Relaxed surfaces of HfSn2S6 (P-31m)

Miller indices refer to the conventional cell with roughly a = 6.3 Å, c = 6.5 Å. A slab's termination, or an adsorbate's site, needn't be the most stable one. Unless it was free, the lattice is the bulk crystal's, which may come from another functional.

A (0001) slab (2 Hf, 12 S and 4 Sn atoms), relaxed in r2SCAN:
18
Lattice="6.371 0 0 -3.1855 5.5174 0 0 0 24.1976" pbc="T T F"
S 4.244 0 7.5
S 1.064 1.842 7.5
S -2.122 3.675 7.5
Hf 0 0 8.953
Sn 3.185 1.839 8.953
Sn 0 3.678 8.953
S 2.127 0 10.406
S -1.064 1.842 10.406
S 2.122 3.675 10.406
S 4.244 0 13.792
S 1.064 1.842 13.792
S -2.122 3.675 13.792
Hf 0 0 15.245
Sn 3.185 1.839 15.245
Sn 0 3.678 15.245
S 2.127 0 16.698
S -1.064 1.842 16.698
S 2.122 3.675 16.698
